Relaxed structures: I4/mcm Mo5Si3(110) on P63/mmc Ho(0001)

4 cells of Mo5Si3(110) on 12 of Ho(0001), with [1-1-1] along [11-20]; the film is strained by +2.4% and −1.6% in the plane and +0.1% along its normal. The learned potential PET-MAD placed the film on the substrate, for up to three pairs of terminations. DFT then relaxed up to 6 Å on each side of the interface, with the rest of the substrate held and the rest of the film rigid, and the same atoms of each slab alone.

The interface (60 Ho, 80 Mo and 48 Si atoms), relaxed in r2SCAN+rVV10:
188
Lattice="-7.1894 0 0 0 -18.6786 0 0 0 40.32" pbc="T T F"
Ho -5.392 -17.654 6.934
Ho -1.797 -17.654 6.934
Ho -3.594 -14.541 6.934
Ho 0 -14.541 6.934
Ho -5.392 -11.428 6.934
Ho -1.797 -11.428 6.934
Ho -3.594 -8.315 6.934
Ho 0 -8.315 6.934
Ho -5.392 -5.202 6.934
Ho -1.797 -5.202 6.934
Ho -3.594 -2.088 6.934
Ho 0 -2.088 6.934
Ho -3.594 -16.606 9.691
Ho 0.001 -16.606 9.691
Ho -5.391 -13.493 9.691
Ho -1.797 -13.493 9.691
Ho -3.594 -10.38 9.691
Ho 0.001 -10.38 9.691
Ho -5.391 -7.267 9.691
Ho -1.797 -7.267 9.691
Ho -3.594 -4.154 9.691
Ho 0.001 -4.154 9.691
Ho -5.391 -1.041 9.691
Ho -1.797 -1.041 9.691
Ho -5.392 -17.641 12.564
Ho -1.797 -17.641 12.564
Ho -3.595 -14.528 12.564
Ho 0 -14.528 12.564
Ho -5.392 -11.415 12.564
Ho -1.797 -11.415 12.564
Ho -3.595 -8.302 12.564
Ho 0 -8.302 12.564
Ho -5.392 -5.189 12.564
Ho -1.797 -5.189 12.564
Ho -3.595 -2.075 12.564
Ho 0 -2.075 12.564
Ho -0.265 -10.3 15.197
Ho -5.094 -0.957 15.241
Ho -5.386 -13.673 15.339
Ho -1.787 -13.458 15.331
Ho -3.591 -4.137 15.268
Ho -1.591 -1.042 15.336
Ho -6.96 -16.738 15.393
Ho -3.751 -10.357 15.385
Ho -2.09 -7.149 15.433
Ho -7.146 -4.262 15.362
Ho -5.632 -7.409 15.545
Ho -3.221 -16.504 15.559
Ho -6.144 -11.624 17.738
Ho -6.327 -2.253 17.829
Ho -3.074 -2.366 18.008
Ho -2.175 -11.546 18.065
Ho -4.825 -17.64 18.325
Ho -0.638 -14.907 18.29
Ho -0.714 -8.53 18.255
Ho -4.591 -5.42 18.266
Ho -1.183 -18.435 18.733
Ho -4.164 -14.168 18.709
Ho -0.941 -4.953 18.73
Ho -4.344 -8.991 18.778
Si -2.705 -16.32 19.81
Si -4.401 -11.618 19.921
Si -6.259 -6.986 19.869
Si -0.947 -2.346 19.937
Si -1.832 -9.414 20.738
Mo -6.804 -11.198 20.811
Si -3.481 -4.577 20.756
Mo -5.732 -2.812 20.842
Si -5.5 -0.013 20.845
Mo -0.342 -16.71 20.948
Si -7.072 -13.968 20.871
Mo -2.085 -12.208 20.914
Mo -3.281 -1.775 20.901
Mo -5.036 -15.919 20.962
Mo -3.924 -7.316 21.008
Mo -1.43 -6.649 20.977
Mo -3.162 -17.885 21.751
Mo -2.219 -14.772 21.755
Mo -6.725 -8.574 21.771
Mo -5.813 -5.388 21.766
Mo -4.912 -13.144 21.889
Mo -3.991 -10.143 21.906
Mo -1.341 -3.83 21.919
Mo -0.455 -0.819 21.888
Mo -5.803 -17.499 23.202
Si -1.221 -17.127 23.223
Si -4.15 -15.521 23.23
Mo -6.757 -15.15 23.219
Mo -0.409 -12.841 23.207
Si -2.957 -12.468 23.238
Si -5.989 -10.859 23.199
Mo -1.344 -10.473 23.15
Mo -2.185 -8.171 23.169
Si -0.55 -6.172 23.24
Mo -3.169 -5.809 23.181
Mo -4.005 -3.504 23.155
Si -6.553 -3.109 23.22
Si -2.403 -1.502 23.236
Mo -4.954 -1.129 23.184
Si -4.802 -7.814 23.252
Mo -3.166 -17.825 24.559
Mo -2.194 -14.825 24.558
Mo -4.955 -13.161 24.566
Mo -4.003 -10.167 24.574
Mo -6.757 -8.491 24.567
Mo -5.791 -5.481 24.567
Mo -1.356 -3.811 24.575
Mo -0.411 -0.808 24.573
Si -5.373 -18.674 25.476
Si -7.178 -13.98 25.487
Si -1.776 -9.342 25.459
Si -3.586 -4.632 25.466
Mo -0.334 -16.787 25.597
Mo -5.025 -15.865 25.595
Mo -2.131 -12.117 25.597
Mo -6.822 -11.195 25.595
Mo -3.929 -7.448 25.597
Mo -1.43 -6.525 25.595
Mo -5.726 -2.778 25.597
Mo -3.227 -1.856 25.595
Si -1.783 -18.659 26.607
Si -2.681 -16.324 26.608
Si -3.58 -13.99 26.607
Si -4.479 -11.654 26.608
Si -5.378 -9.32 26.607
Si -6.276 -6.984 26.608
Si -7.175 -4.65 26.607
Si -0.884 -2.315 26.608
Mo -4.126 -18.202 27.618
Mo -1.236 -14.45 27.62
Mo -5.924 -13.532 27.618
Mo -3.034 -9.781 27.62
Mo -0.532 -8.863 27.618
Mo -4.831 -5.111 27.62
Mo -2.329 -4.193 27.618
Mo -6.628 -0.441 27.62
Si -6.274 -16.325 27.744
Si -0.882 -11.655 27.744
Si -2.679 -6.985 27.744
Si -4.476 -2.316 27.744
Mo -1.307 -17.15 28.639
Mo -4.053 -15.499 28.644
Mo -3.104 -12.48 28.639
Mo -5.851 -10.83 28.644
Mo -4.902 -7.811 28.639
Mo -0.458 -6.16 28.644
Mo -6.699 -3.141 28.639
Mo -2.256 -1.49 28.644
Si -3.247 -17.892 29.986
Mo -5.84 -17.482 30.002
Mo -6.709 -15.171 30.007
Si -2.11 -14.757 29.989
Si -5.045 -13.222 29.986
Mo -0.448 -12.812 30.002
Mo -1.317 -10.501 30.007
Si -3.907 -10.087 29.989
Si -6.842 -8.553 29.986
Mo -2.246 -8.142 30.002
Mo -3.114 -5.832 30.007
Si -5.704 -5.418 29.989
Si -1.45 -3.883 29.986
Mo -4.043 -3.473 30.002
Mo -4.912 -1.162 30.007
Si -0.312 -0.748 29.989
Mo -1.332 -17.035 31.393
Mo -4.023 -15.62 31.393
Mo -3.129 -12.366 31.393
Mo -5.82 -10.95 31.393
Mo -4.927 -7.696 31.393
Mo -0.428 -6.28 31.393
Mo -6.724 -3.026 31.393
Mo -2.225 -1.611 31.393
Mo -4.117 -18.214 32.29
Mo -1.238 -14.446 32.294
Mo -5.915 -13.544 32.29
Mo -3.036 -9.777 32.294
Mo -0.523 -8.874 32.29
Mo -4.833 -5.107 32.294
Mo -2.32 -4.205 32.29
Mo -6.63 -0.437 32.294
Si -6.268 -16.336 32.367
Si -0.876 -11.666 32.367
Si -2.673 -6.997 32.367
Si -4.47 -2.327 32.367
Si -1.779 -18.663 33.23
Si -3.577 -13.994 33.23
Si -5.374 -9.324 33.23
Si -7.171 -4.654 33.23

The strained slab of I4/mcm Mo5Si3(110) alone (80 Mo and 48 Si atoms), relaxed in r2SCAN+rVV10:
128
Lattice="-7.1894 0 0 0 -18.6786 0 0 0 26.88" pbc="T T F"
Si -2.669 -16.312 6.799
Si -4.467 -11.642 6.799
Si -6.264 -6.973 6.799
Si -0.872 -2.303 6.799
Si -5.365 -18.647 7.613
Si -7.162 -13.978 7.613
Si -1.77 -9.308 7.613
Si -3.567 -4.638 7.613
Mo -0.346 -16.754 7.788
Mo -4.993 -15.871 7.788
Mo -2.143 -12.084 7.788
Mo -6.791 -11.201 7.788
Mo -3.941 -7.414 7.788
Mo -1.399 -6.532 7.788
Mo -5.738 -2.745 7.788
Mo -3.196 -1.862 7.788
Mo -3.083 -17.919 8.669
Mo -2.256 -14.704 8.669
Mo -4.88 -13.249 8.669
Mo -4.053 -10.035 8.669
Mo -6.677 -8.58 8.669
Mo -5.85 -5.365 8.669
Mo -1.285 -3.91 8.669
Mo -0.458 -0.696 8.669
Mo -5.796 -17.5 10.016
Mo -6.731 -15.124 10.017
Mo -0.404 -12.831 10.016
Mo -1.339 -10.454 10.017
Mo -2.202 -8.161 10.016
Mo -3.137 -5.785 10.017
Mo -3.999 -3.491 10.016
Mo -4.934 -1.115 10.017
Si -1.186 -17.075 10.069
Si -4.152 -15.548 10.068
Si -2.983 -12.405 10.069
Si -5.95 -10.879 10.068
Si -4.781 -7.736 10.069
Si -0.558 -6.209 10.068
Si -6.578 -3.066 10.069
Si -2.355 -1.54 10.068
Mo -3.146 -17.814 11.391
Mo -2.193 -14.81 11.392
Mo -4.943 -13.144 11.391
Mo -3.99 -10.14 11.392
Mo -6.74 -8.475 11.391
Mo -5.788 -5.471 11.392
Mo -1.348 -3.805 11.391
Mo -0.396 -0.801 11.392
Si -5.366 -18.647 12.302
Si -7.163 -13.977 12.302
Si -1.771 -9.308 12.302
Si -3.568 -4.638 12.302
Mo -0.323 -16.774 12.427
Mo -5.014 -15.851 12.425
Mo -2.121 -12.104 12.427
Mo -6.811 -11.182 12.425
Mo -3.918 -7.434 12.427
Mo -1.419 -6.512 12.425
Mo -5.715 -2.765 12.427
Mo -3.216 -1.842 12.425
Si -1.772 -18.646 13.437
Si -2.671 -16.31 13.438
Si -3.57 -13.976 13.437
Si -4.468 -11.641 13.438
Si -5.367 -9.307 13.437
Si -6.265 -6.971 13.438
Si -7.165 -4.637 13.437
Si -0.873 -2.301 13.438
Mo -4.116 -18.189 14.448
Mo -1.226 -14.437 14.45
Mo -5.913 -13.519 14.448
Mo -3.023 -9.767 14.45
Mo -0.521 -8.849 14.448
Mo -4.82 -5.098 14.45
Mo -2.318 -4.18 14.448
Mo -6.618 -0.428 14.45
Si -6.263 -16.311 14.574
Si -0.871 -11.642 14.574
Si -2.668 -6.972 14.574
Si -4.466 -2.302 14.574
Mo -1.296 -17.137 15.469
Mo -4.042 -15.486 15.474
Mo -3.094 -12.467 15.469
Mo -5.84 -10.817 15.474
Mo -4.891 -7.797 15.469
Mo -0.448 -6.147 15.474
Mo -6.688 -3.128 15.469
Mo -2.245 -1.477 15.474
Si -3.236 -17.878 16.816
Mo -5.83 -17.468 16.832
Mo -6.698 -15.158 16.837
Si -2.099 -14.743 16.819
Si -5.034 -13.209 16.816
Mo -0.438 -12.799 16.832
Mo -1.306 -10.488 16.837
Si -3.896 -10.074 16.819
Si -6.831 -8.539 16.816
Mo -2.235 -8.129 16.832
Mo -3.104 -5.818 16.837
Si -5.694 -5.404 16.819
Si -1.439 -3.87 16.816
Mo -4.032 -3.459 16.832
Mo -4.901 -1.149 16.837
Si -0.302 -0.735 16.819
Mo -1.321 -17.022 18.223
Mo -4.012 -15.606 18.223
Mo -3.119 -12.352 18.223
Mo -5.809 -10.937 18.223
Mo -4.916 -7.683 18.223
Mo -0.417 -6.267 18.223
Mo -6.713 -3.013 18.223
Mo -2.215 -1.597 18.223
Mo -4.107 -18.2 19.12
Mo -1.228 -14.433 19.124
Mo -5.904 -13.531 19.12
Mo -3.025 -9.763 19.124
Mo -0.512 -8.861 19.12
Mo -4.822 -5.094 19.124
Mo -2.309 -4.191 19.12
Mo -6.62 -0.424 19.124
Si -6.257 -16.323 19.198
Si -0.865 -11.653 19.198
Si -2.662 -6.983 19.198
Si -4.46 -2.313 19.198
Si -1.769 -18.65 20.061
Si -3.566 -13.98 20.061
Si -5.363 -9.311 20.061
Si -7.161 -4.641 20.061

The interface (60 Ho, 80 Mo and 48 Si atoms), relaxed in r2SCAN+rVV10:
188
Lattice="-7.1894 0 0 0 -18.6786 0 0 0 40.32" pbc="T T F"
Ho -5.392 -17.654 7.03
Ho -1.797 -17.654 7.03
Ho -3.594 -14.541 7.03
Ho 0 -14.541 7.03
Ho -5.392 -11.428 7.03
Ho -1.797 -11.428 7.03
Ho -3.594 -8.315 7.03
Ho 0 -8.315 7.03
Ho -5.392 -5.202 7.03
Ho -1.797 -5.202 7.03
Ho -3.594 -2.088 7.03
Ho 0 -2.088 7.03
Ho -3.594 -16.606 9.787
Ho 0.001 -16.606 9.787
Ho -5.391 -13.493 9.787
Ho -1.797 -13.493 9.787
Ho -3.594 -10.38 9.787
Ho 0.001 -10.38 9.787
Ho -5.391 -7.267 9.787
Ho -1.797 -7.267 9.787
Ho -3.594 -4.154 9.787
Ho 0.001 -4.154 9.787
Ho -5.391 -1.041 9.787
Ho -1.797 -1.041 9.787
Ho -5.392 -17.641 12.66
Ho -1.797 -17.641 12.66
Ho -3.595 -14.528 12.66
Ho 0 -14.528 12.66
Ho -5.392 -11.415 12.66
Ho -1.797 -11.415 12.66
Ho -3.595 -8.302 12.66
Ho 0 -8.302 12.66
Ho -5.392 -5.189 12.66
Ho -1.797 -5.189 12.66
Ho -3.595 -2.075 12.66
Ho 0 -2.075 12.66
Ho -0.161 -16.721 15.316
Ho -3.658 -4.159 15.284
Ho -5.523 -0.931 15.316
Ho -1.72 -13.597 15.427
Ho -5.315 -13.411 15.388
Ho -6.941 -10.332 15.372
Ho -1.687 -7.456 15.404
Ho -3.483 -10.442 15.455
Ho -3.784 -16.574 15.559
Ho -5.268 -7.179 15.636
Ho -0.025 -4.147 15.63
Ho -1.915 -1.082 15.676
Ho -6.362 -15.038 17.991
Ho -1.154 -11.591 17.967
Ho -2.512 -5.681 17.981
Ho -4.392 -2.311 17.983
Ho -6.882 -18.413 18.436
Ho -7.128 -8.386 18.491
Ho -3.731 -8.883 18.569
Ho -3.071 -17.711 18.731
Ho -4.919 -12.013 18.777
Ho -2.511 -14.428 18.928
Ho -5.902 -5.251 18.873
Ho -1.044 -2.772 18.949
Si -7.188 -13.306 20.434
Si -3.521 -4.01 20.438
Mo -5.086 -15.282 20.634
Mo -2.104 -11.393 20.645
Si -5.285 -18.004 20.703
Mo -0.275 -16.131 20.683
Mo -6.828 -10.53 20.714
Si -1.765 -8.643 20.675
Mo -3.893 -6.763 20.706
Mo -1.418 -5.905 20.679
Mo -5.616 -2.081 20.667
Mo -3.185 -1.224 20.702
Mo -4.032 -9.572 21.539
Mo -6.651 -7.74 21.501
Mo -0.437 -0.222 21.473
Mo -3.071 -17.071 21.626
Mo -2.189 -14.144 21.74
Mo -4.887 -12.555 21.671
Mo -5.799 -4.762 21.705
Mo -1.29 -3.214 21.738
Mo -6.718 -14.473 22.92
Mo -0.37 -12.178 22.916
Mo -3.125 -5.142 22.93
Mo -3.957 -2.842 22.928
Mo -5.806 -16.872 22.992
Si -1.11 -16.503 22.997
Si -4.195 -14.898 22.964
Si -2.917 -11.741 22.968
Si -5.95 -10.16 22.998
Mo -1.278 -9.789 22.977
Mo -2.215 -7.529 22.99
Si -4.738 -7.164 22.993
Si -0.57 -5.596 22.989
Si -6.509 -2.383 22.98
Si -2.335 -0.821 22.989
Mo -4.872 -0.455 22.999
Mo -3.119 -17.154 24.298
Mo -2.181 -14.161 24.296
Mo -4.904 -12.497 24.283
Mo -3.964 -9.502 24.292
Mo -6.721 -7.819 24.301
Mo -5.772 -4.816 24.295
Mo -1.311 -3.164 24.302
Mo -0.36 -0.157 24.304
Si -5.341 -17.991 25.25
Si -7.134 -13.327 25.215
Si -1.744 -8.667 25.243
Si -3.545 -3.988 25.223
Mo -4.972 -15.208 25.344
Mo -2.109 -11.449 25.346
Mo -0.318 -16.102 25.362
Mo -6.77 -10.556 25.354
Mo -3.913 -6.769 25.359
Mo -1.387 -5.873 25.354
Mo -5.701 -2.106 25.351
Mo -3.171 -1.205 25.358
Si -1.746 -17.998 26.352
Si -2.644 -15.662 26.353
Si -3.543 -13.328 26.352
Si -4.441 -10.993 26.353
Si -5.34 -8.658 26.352
Si -6.239 -6.323 26.353
Si -7.138 -3.989 26.352
Si -0.847 -1.653 26.353
Mo -6.591 -18.459 27.365
Mo -4.089 -17.54 27.364
Mo -1.199 -13.789 27.365
Mo -5.886 -12.871 27.364
Mo -2.996 -9.119 27.365
Mo -0.494 -8.201 27.364
Mo -4.794 -4.449 27.365
Mo -2.292 -3.532 27.364
Si -6.237 -15.663 27.489
Si -0.844 -10.993 27.489
Si -2.642 -6.324 27.489
Si -4.439 -1.654 27.489
Mo -1.27 -16.485 28.377
Mo -4.016 -14.841 28.38
Mo -3.067 -11.816 28.377
Mo -5.813 -10.172 28.38
Mo -4.865 -7.146 28.377
Mo -0.421 -5.502 28.38
Mo -6.662 -2.477 28.377
Mo -2.218 -0.833 28.38
Mo -5.793 -16.829 29.739
Mo -6.683 -14.498 29.739
Mo -0.401 -12.16 29.739
Mo -1.291 -9.828 29.739
Mo -2.198 -7.49 29.739
Mo -3.088 -5.159 29.739
Mo -3.995 -2.82 29.739
Mo -4.886 -0.489 29.739
Si -3.223 -17.194 29.755
Si -2.06 -14.134 29.755
Si -5.02 -12.524 29.755
Si -3.857 -9.465 29.755
Si -6.818 -7.855 29.755
Si -5.655 -4.795 29.755
Si -1.426 -3.185 29.755
Si -0.263 -0.126 29.755
Mo -1.236 -16.477 31.138
Mo -4.046 -14.851 31.136
Mo -3.034 -11.807 31.138
Mo -5.843 -10.182 31.136
Mo -4.831 -7.138 31.138
Mo -0.451 -5.512 31.136
Mo -6.628 -2.468 31.138
Mo -2.249 -0.843 31.136
Mo -6.585 -18.459 32.112
Mo -4.085 -17.545 32.114
Si -6.234 -15.665 32.122
Mo -1.193 -13.79 32.112
Mo -5.882 -12.875 32.114
Si -0.842 -10.995 32.122
Mo -2.99 -9.12 32.112
Mo -0.49 -8.206 32.114
Si -2.64 -6.325 32.122
Mo -4.788 -4.45 32.112
Mo -2.287 -3.536 32.114
Si -4.437 -1.656 32.122
Si -1.739 -17.997 33.143
Si -2.644 -15.663 33.13
Si -3.537 -13.328 33.143
Si -4.441 -10.993 33.13
Si -5.334 -8.658 33.143
Si -6.239 -6.324 33.13
Si -7.131 -3.988 33.143
Si -0.846 -1.654 33.13

The strained slab of I4/mcm Mo5Si3(110) alone (80 Mo and 48 Si atoms), relaxed in r2SCAN+rVV10:
128
Lattice="-7.1894 0 0 0 -18.6786 0 0 0 25.6" pbc="T T F"
Si -5.325 -17.978 6.475
Si -7.123 -13.308 6.474
Si -1.731 -8.638 6.475
Si -3.528 -3.969 6.474
Mo -0.161 -16.073 6.683
Mo -5.107 -15.216 6.684
Mo -1.955 -11.402 6.683
Mo -6.901 -10.545 6.684
Mo -3.755 -6.734 6.683
Mo -1.512 -5.877 6.685
Mo -5.55 -2.063 6.683
Mo -3.306 -1.206 6.684
Mo -3.124 -17.12 7.582
Mo -2.134 -14.165 7.583
Mo -4.922 -12.451 7.583
Mo -3.932 -9.496 7.583
Mo -6.718 -7.781 7.582
Mo -5.728 -4.825 7.583
Mo -1.327 -3.112 7.583
Mo -0.337 -0.157 7.583
Mo -5.773 -16.83 8.911
Si -1.133 -16.442 8.909
Si -4.125 -14.845 8.907
Mo -6.676 -14.456 8.911
Mo -0.381 -12.16 8.911
Si -2.931 -11.771 8.908
Si -5.923 -10.175 8.907
Mo -1.284 -9.786 8.912
Mo -2.178 -7.49 8.911
Si -4.728 -7.102 8.909
Si -0.53 -5.505 8.907
Mo -3.081 -5.117 8.911
Mo -3.976 -2.821 8.911
Si -6.525 -2.432 8.908
Si -2.328 -0.835 8.907
Mo -4.878 -0.447 8.912
Mo -3.101 -17.142 10.239
Mo -2.159 -14.144 10.24
Mo -4.898 -12.473 10.239
Mo -3.956 -9.474 10.24
Mo -6.696 -7.803 10.239
Mo -5.754 -4.804 10.24
Mo -1.304 -3.133 10.239
Mo -0.361 -0.135 10.24
Si -5.327 -17.978 11.18
Si -7.124 -13.308 11.18
Si -1.732 -8.639 11.18
Si -3.529 -3.969 11.18
Mo -0.301 -16.102 11.289
Mo -4.96 -15.185 11.286
Mo -2.098 -11.432 11.289
Mo -6.757 -10.515 11.286
Mo -3.895 -6.762 11.289
Mo -1.365 -5.846 11.286
Mo -5.693 -2.093 11.289
Mo -3.163 -1.176 11.286
Si -1.733 -17.978 12.301
Si -2.631 -15.642 12.302
Si -3.53 -13.308 12.301
Si -4.428 -10.973 12.302
Si -5.327 -8.639 12.301
Si -6.226 -6.303 12.302
Si -7.125 -3.969 12.301
Si -0.834 -1.633 12.302
Mo -6.578 -18.439 13.314
Mo -4.076 -17.52 13.313
Mo -1.186 -13.769 13.314
Mo -5.873 -12.851 13.313
Mo -2.983 -9.099 13.314
Mo -0.481 -8.181 13.313
Mo -4.781 -4.43 13.314
Mo -2.279 -3.512 13.313
Si -6.223 -15.643 13.438
Si -0.831 -10.973 13.438
Si -2.629 -6.304 13.438
Si -4.426 -1.634 13.438
Mo -1.257 -16.466 14.326
Mo -4.003 -14.822 14.329
Mo -3.054 -11.796 14.326
Mo -5.8 -10.152 14.329
Mo -4.852 -7.126 14.326
Mo -0.408 -5.482 14.329
Mo -6.649 -2.457 14.326
Mo -2.205 -0.813 14.329
Si -3.21 -17.174 15.704
Mo -5.78 -16.809 15.688
Mo -6.67 -14.478 15.688
Si -2.047 -14.115 15.704
Si -5.007 -12.505 15.704
Mo -0.388 -12.14 15.688
Mo -1.278 -9.808 15.688
Si -3.844 -9.445 15.704
Si -6.805 -7.835 15.704
Mo -2.185 -7.47 15.688
Mo -3.075 -5.139 15.688
Si -5.642 -4.775 15.704
Si -1.413 -3.165 15.704
Mo -3.982 -2.8 15.688
Mo -4.872 -0.469 15.688
Si -0.25 -0.106 15.704
Mo -1.223 -16.457 17.087
Mo -4.033 -14.832 17.085
Mo -3.021 -11.787 17.087
Mo -5.83 -10.162 17.085
Mo -4.818 -7.118 17.087
Mo -0.438 -5.492 17.085
Mo -6.615 -2.448 17.087
Mo -2.236 -0.823 17.085
Mo -6.572 -18.439 18.061
Mo -4.072 -17.525 18.063
Si -6.221 -15.645 18.071
Mo -1.18 -13.77 18.061
Mo -5.869 -12.855 18.063
Si -0.829 -10.975 18.071
Mo -2.977 -9.1 18.061
Mo -0.477 -8.186 18.063
Si -2.627 -6.305 18.071
Mo -4.775 -4.431 18.061
Mo -2.274 -3.516 18.063
Si -4.424 -1.636 18.071
Si -1.726 -17.977 19.092
Si -2.631 -15.643 19.079
Si -3.524 -13.308 19.092
Si -4.428 -10.974 19.079
Si -5.321 -8.638 19.092
Si -6.226 -6.304 19.079
Si -7.118 -3.968 19.092
Si -0.833 -1.634 19.079

The interface (60 Ho, 80 Mo and 48 Si atoms), relaxed in r2SCAN+rVV10:
188
Lattice="-7.1894 0 0 0 -18.6786 0 0 0 40.32" pbc="T T F"
Ho -5.392 -17.654 7.126
Ho -1.797 -17.654 7.126
Ho -3.594 -14.541 7.126
Ho 0 -14.541 7.126
Ho -5.392 -11.428 7.126
Ho -1.797 -11.428 7.126
Ho -3.594 -8.315 7.126
Ho 0 -8.315 7.126
Ho -5.392 -5.202 7.126
Ho -1.797 -5.202 7.126
Ho -3.594 -2.088 7.126
Ho 0 -2.088 7.126
Ho -3.594 -16.606 9.883
Ho 0.001 -16.606 9.883
Ho -5.391 -13.493 9.883
Ho -1.797 -13.493 9.883
Ho -3.594 -10.38 9.883
Ho 0.001 -10.38 9.883
Ho -5.391 -7.267 9.883
Ho -1.797 -7.267 9.883
Ho -3.594 -4.154 9.883
Ho 0.001 -4.154 9.883
Ho -5.391 -1.041 9.883
Ho -1.797 -1.041 9.883
Ho -5.392 -17.641 12.757
Ho -1.797 -17.641 12.757
Ho -3.595 -14.528 12.757
Ho 0 -14.528 12.757
Ho -5.392 -11.415 12.757
Ho -1.797 -11.415 12.757
Ho -3.595 -8.302 12.757
Ho 0 -8.302 12.757
Ho -5.392 -5.189 12.757
Ho -1.797 -5.189 12.757
Ho -3.595 -2.075 12.757
Ho 0 -2.075 12.757
Ho -3.526 -16.617 15.446
Ho -1.916 -7.141 15.403
Ho -5.212 -13.545 15.456
Ho -7.008 -10.524 15.452
Ho -3.279 -10.21 15.513
Ho -3.804 -4.104 15.509
Ho -5.571 -1.123 15.522
Ho -0.195 -4.135 15.591
Ho -7.163 -16.627 15.683
Ho -1.663 -13.396 15.662
Ho -5.456 -7.351 15.672
Ho -2.017 -0.985 15.724
Ho -0.764 -8.713 18.042
Ho -4.814 -11.35 18.058
Ho -4.983 -17.969 18.244
Ho -2.353 -5.248 18.231
Ho -3.112 -14.78 18.279
Ho -6.603 -14.568 18.418
Ho -6.042 -5.361 18.54
Ho -0.223 -2.027 18.529
Ho -4.1 -2.528 18.763
Ho -1.291 -17.471 18.904
Ho -1.101 -11.791 18.97
Ho -4.451 -8.232 18.999
Si -6.391 -10.007 20.285
Si -3.675 -16.939 20.45
Si -5.639 -12.405 20.428
Si -7.149 -7.605 20.409
Si -2.782 -0.658 20.368
Si -4.696 -14.702 20.521
Si -0.885 -5.316 20.527
Si -1.905 -3.072 20.469
Si -5.556 -3.033 21.29
Si -0.054 -16.992 21.445
Mo -4.033 -10.458 21.413
Mo -1.562 -9.545 21.417
Mo -3.355 -4.959 21.425
Mo -5.191 -0.253 21.38
Mo -2.249 -15.066 21.462
Mo -7.032 -14.237 21.525
Si -1.998 -12.319 21.544
Mo -0.459 -1.075 21.488
Si -3.614 -7.684 21.573
Mo -5.758 -5.821 21.564
Mo -2.301 -17.838 22.444
Mo -6.921 -11.483 22.45
Mo -3.347 -2.176 22.42
Mo -5.097 -16.201 22.538
Mo -4.159 -13.17 22.511
Mo -5.879 -8.543 22.458
Mo -1.442 -6.847 22.508
Mo -0.494 -3.806 22.536
Si -4.306 -18.571 23.799
Mo -6.86 -18.166 23.807
Mo -0.559 -15.868 23.807
Si -3.095 -15.462 23.837
Mo -1.471 -13.487 23.836
Mo -2.354 -11.178 23.832
Si -4.903 -10.795 23.805
Si -0.705 -9.215 23.809
Mo -3.254 -8.833 23.84
Si -2.517 -4.546 23.818
Mo -5.054 -4.137 23.771
Mo -5.946 -1.855 23.765
Si -1.337 -1.45 23.831
Si -6.122 -13.878 23.854
Mo -4.137 -6.519 23.854
Si -6.683 -6.132 23.869
Mo -2.344 -17.851 25.179
Mo -5.067 -16.177 25.199
Mo -4.14 -13.165 25.191
Mo -6.869 -11.492 25.178
Mo -5.927 -8.515 25.18
Mo -1.472 -6.847 25.195
Mo -0.544 -3.834 25.198
Mo -3.282 -2.162 25.185
Si -0.109 -17.008 26.085
Si -1.906 -12.338 26.085
Si -3.704 -7.669 26.085
Si -5.501 -2.999 26.085
Mo -2.256 -15.136 26.211
Mo -6.946 -14.214 26.209
Mo -4.053 -10.466 26.211
Mo -1.554 -9.544 26.209
Mo -5.85 -5.797 26.211
Mo -3.351 -4.874 26.209
Mo -0.458 -1.127 26.211
Mo -5.149 -0.205 26.209
Si -3.704 -17.008 27.22
Si -4.603 -14.673 27.221
Si -5.502 -12.339 27.22
Si -6.4 -10.003 27.221
Si -0.11 -7.669 27.22
Si -1.008 -5.333 27.221
Si -1.907 -2.999 27.22
Si -2.805 -0.664 27.221
Mo -1.362 -17.473 28.233
Mo -6.043 -16.547 28.233
Mo -3.159 -12.803 28.233
Mo -0.651 -11.877 28.233
Mo -4.957 -8.133 28.233
Mo -2.449 -7.207 28.233
Mo -6.754 -3.464 28.233
Mo -4.246 -2.538 28.233
Si -1.007 -14.671 28.324
Si -2.804 -10.001 28.324
Si -4.602 -5.331 28.324
Si -6.399 -0.662 28.324
Mo -4.178 -18.519 29.265
Mo -3.227 -15.499 29.262
Mo -5.975 -13.849 29.265
Mo -5.024 -10.829 29.262
Mo -0.583 -9.179 29.265
Mo -6.821 -6.16 29.262
Mo -2.38 -4.51 29.265
Mo -1.429 -1.49 29.262
Mo -6.839 -18.194 30.61
Si -2.219 -17.813 30.599
Si -5.184 -16.202 30.598
Mo -0.568 -15.823 30.606
Mo -1.447 -13.524 30.61
Si -4.017 -13.143 30.599
Si -6.981 -11.532 30.598
Mo -2.365 -11.153 30.606
Mo -3.244 -8.854 30.61
Si -5.814 -8.473 30.599
Si -1.589 -6.863 30.598
Mo -4.163 -6.484 30.606
Mo -5.042 -4.185 30.61
Si -0.422 -3.804 30.599
Si -3.387 -2.193 30.598
Mo -5.96 -1.814 30.606
Mo -4.21 -18.526 31.951
Mo -3.188 -15.498 31.95
Mo -6.008 -13.856 31.951
Mo -4.985 -10.828 31.95
Mo -0.616 -9.187 31.951
Mo -6.783 -6.159 31.95
Mo -2.413 -4.517 31.951
Mo -1.391 -1.489 31.95
Mo -1.237 -17.448 32.813
Mo -6.166 -16.581 32.809
Mo -3.034 -12.779 32.813
Mo -0.774 -11.912 32.809
Mo -4.831 -8.109 32.813
Mo -2.571 -7.242 32.809
Mo -6.629 -3.439 32.813
Mo -4.369 -2.573 32.809
Si -1.001 -14.682 33.014
Si -2.798 -10.012 33.014
Si -4.595 -5.343 33.014
Si -6.393 -0.673 33.014
